Relaxed structures from a DFT study of Sn on Si's site next to interstitial C in Si (Fd-3m)

They can include metastable forms, forms that only their symmetry keeps from distorting, and reference structures, such as a clean host or a free molecule. Many lattices were held, and may come from another functional. Learned potentials proposed many of the starting structures, and made any amorphous part.

A supercell with the defect (1 C, 215 Si and 1 Sn atoms, charge +1, net moment 1 μB), relaxed in HSE06:
217
Lattice="16.3327 0 0 0 0 16.3327 0 -16.3327 0" pbc="T T T"
Si 0.673 -15.66 0.695
Si 6.142 -15.654 0.697
Si 11.564 -15.654 0.682
Si 3.41 -12.923 0.694
Si 8.882 -12.919 0.695
Si 14.286 -12.93 0.682
Si 0.68 -10.203 0.682
Si 6.141 -10.177 0.701
Si 11.571 -10.205 0.674
Si 3.405 -7.482 0.681
Si 8.849 -7.481 0.682
Si 14.288 -7.488 0.674
Si 0.67 -4.799 0.694
Si 6.126 -4.766 0.68
Si 11.564 -4.766 0.683
Si 3.404 -2.058 0.697
Si 14.262 -2.059 0.698
Si 8.849 -2.043 0.68
Si 4.774 -14.288 2.042
Si 10.218 -14.289 2.045
Si 15.644 -14.29 2.041
Si 2.041 -11.561 2.04
Si 7.507 -11.555 2.036
Si 12.924 -11.566 2.037
Si 4.773 -8.82 2.043
Si 10.211 -8.845 2.039
Si 15.649 -8.84 2.037
Si 2.041 -6.135 2.044
Si 7.487 -6.122 2.043
Si 12.929 -6.127 2.039
Si 4.769 -3.414 2.05
Si 10.205 -3.404 2.044
Si 15.639 -3.425 2.035
Si 2.039 -0.691 2.042
Si 7.497 -0.685 2.05
Si 12.905 -0.69 2.04
Si 3.403 -15.652 3.388
Si 8.86 -15.651 3.401
Si 14.263 -15.653 3.377
Si 0.673 -12.921 3.391
Si 6.144 -12.918 3.381
Si 11.559 -12.922 3.395
Si 3.404 -10.18 3.377
Si 8.853 -10.198 3.409
Si 14.282 -10.199 3.389
Si 0.673 -7.475 3.395
Si 6.128 -7.473 3.413
Si 11.567 -7.484 3.401
Si 3.402 -4.777 3.4
Si 8.845 -4.761 3.405
Si 14.282 -4.77 3.409
Si 0.669 -2.061 3.381
Si 6.132 -2.048 3.401
Si 11.559 -2.044 3.411
Si 2.039 -14.288 4.735
Si 7.503 -14.277 4.743
Si 12.901 -14.296 4.736
Si 15.642 -11.558 4.742
Si 4.787 -11.529 4.706
Si 2.047 -8.818 4.736
Si 2.027 -3.42 4.743
Si 4.764 -0.681 4.743
Si 15.612 -0.704 4.706
Si 10.21 -11.562 4.768
Si 7.491 -8.835 4.767
Si 12.927 -8.844 4.761
Si 4.762 -6.123 4.772
Si 10.206 -6.122 4.763
Si 15.646 -6.126 4.768
Si 7.485 -3.402 4.77
Si 12.919 -3.407 4.768
Si 10.209 -0.678 4.771
Si 0.625 -15.665 6.033
Si 3.416 -12.875 6.035
Si 6.146 -15.653 6.08
Si 11.57 -15.651 6.13
Si 8.851 -12.927 6.126
Si 14.239 -12.912 6.066
Si 0.664 -10.156 6.066
Si 6.128 -10.201 6.119
Si 11.568 -10.199 6.128
Si 3.402 -7.486 6.13
Si 8.847 -7.476 6.129
Si 14.283 -7.485 6.128
Si 0.678 -4.767 6.127
Si 6.123 -4.764 6.127
Si 11.559 -4.764 6.129
Si 3.403 -2.063 6.08
Si 8.849 -2.04 6.124
Si 14.284 -2.044 6.12
Si 15.578 -14.308 7.37
Si 4.823 -14.203 7.366
Si 2.059 -11.494 7.372
Si 1.954 -0.738 7.365
Si 10.21 -14.288 7.489
Si 7.49 -11.56 7.482
Si 12.929 -11.566 7.481
Si 4.766 -8.852 7.489
Si 10.207 -8.839 7.485
Si 15.65 -8.846 7.481
Si 2.039 -6.126 7.489
Si 7.482 -6.119 7.491
Si 12.923 -6.124 7.485
Si 4.744 -3.406 7.471
Si 10.202 -3.399 7.491
Si 15.644 -3.406 7.483
Si 7.492 -0.661 7.47
Si 12.935 -0.682 7.489
Si 3.124 -15.373 8.453
Si 0.685 -12.935 8.593
Si 14.298 -15.638 8.839
Si 6.135 -12.925 8.849
Si 11.575 -12.927 8.847
Si 3.389 -10.215 8.839
Si 8.852 -10.202 8.847
Si 14.331 -10.248 8.843
Si 0.677 -7.491 8.847
Si 6.125 -7.487 8.849
Si 11.574 -7.49 8.849
Si 14.286 -4.768 8.847
Si 0.677 -2.05 8.85
Si 6.093 -2.008 8.783
Si 11.57 -2.042 8.849
Si 8.848 -15.647 8.853
Si 3.397 -4.765 8.853
Si 8.825 -4.741 8.853
C 1.918 -14.168 9.115
Si 7.523 -14.252 10.217
Si 12.935 -14.293 10.205
Si 15.733 -11.651 10.168
Si 4.766 -11.572 10.2
Si 10.227 -11.552 10.206
Si 2.044 -8.851 10.206
Si 12.952 -8.869 10.196
Si 7.489 -8.846 10.209
Si 4.763 -6.126 10.208
Si 10.201 -6.118 10.205
Si 15.635 -6.143 10.206
Si 2.003 -3.44 10.217
Si 7.443 -3.36 10.206
Si 12.929 -3.406 10.209
Si 10.209 -0.68 10.208
Si 15.654 -0.683 10.2
Sn 4.545 -0.461 10.253
Si 2.284 -14.535 10.819
Si 11.573 -15.653 11.568
Si 14.325 -12.952 11.552
Si 8.877 -12.902 11.574
Si 0.703 -10.243 11.551
Si 6.128 -10.21 11.57
Si 11.591 -10.208 11.566
Si 3.403 -7.49 11.568
Si 8.852 -7.485 11.568
Si 14.291 -7.508 11.566
Si 0.652 -4.793 11.575
Si 6.118 -4.759 11.567
Si 11.568 -4.769 11.568
Si 8.842 -2.035 11.567
Si 14.292 -2.046 11.571
Si 6.221 -15.523 11.688
Si 3.275 -2.139 11.688
Si 0.621 -15.824 11.771
Si 3.576 -12.874 11.772
Si 10.217 -14.289 12.93
Si 7.498 -11.561 12.939
Si 12.957 -11.58 12.914
Si 15.664 -8.875 12.913
Si 4.768 -8.846 12.929
Si 10.222 -8.846 12.924
Si 2.04 -6.134 12.93
Si 7.489 -6.12 12.924
Si 12.929 -6.139 12.923
Si 10.203 -3.406 12.923
Si 15.644 -3.415 12.94
Si 12.928 -0.684 12.93
Si 15.64 -14.288 12.985
Si 2.04 -11.559 12.984
Si 4.764 -3.427 12.959
Si 7.509 -0.68 12.958
Si 4.874 -14.262 13.113
Si 2.012 -0.789 13.109
Si 3.417 -15.667 14.344
Si 14.274 -15.669 14.318
Si 8.867 -15.648 14.307
Si 0.687 -12.937 14.327
Si 11.585 -12.93 14.281
Si 3.419 -10.193 14.316
Si 8.86 -10.198 14.288
Si 14.297 -10.214 14.286
Si 0.681 -7.503 14.28
Si 6.13 -7.483 14.286
Si 11.57 -7.487 14.291
Si 3.398 -4.784 14.307
Si 8.847 -4.764 14.29
Si 14.28 -4.778 14.288
Si 6.124 -2.041 14.298
Si 11.565 -2.048 14.287
Si 6.2 -12.877 14.406
Si 0.628 -2.115 14.404
Si 10.222 -11.566 15.64
Si 7.496 -8.838 15.648
Si 12.933 -8.85 15.645
Si 15.65 -6.14 15.64
Si 12.921 -3.413 15.647
Si 2.048 -14.297 15.681
Si 7.533 -14.293 15.7
Si 12.923 -14.29 15.661
Si 15.648 -11.564 15.664
Si 4.776 -11.537 15.698
Si 2.041 -8.841 15.659
Si 4.768 -6.133 15.656
Si 10.208 -6.125 15.652
Si 2.043 -3.449 15.699
Si 7.488 -3.405 15.653
Si 4.779 -0.696 15.687
Si 10.216 -0.685 15.656
Si 15.621 -0.693 15.697
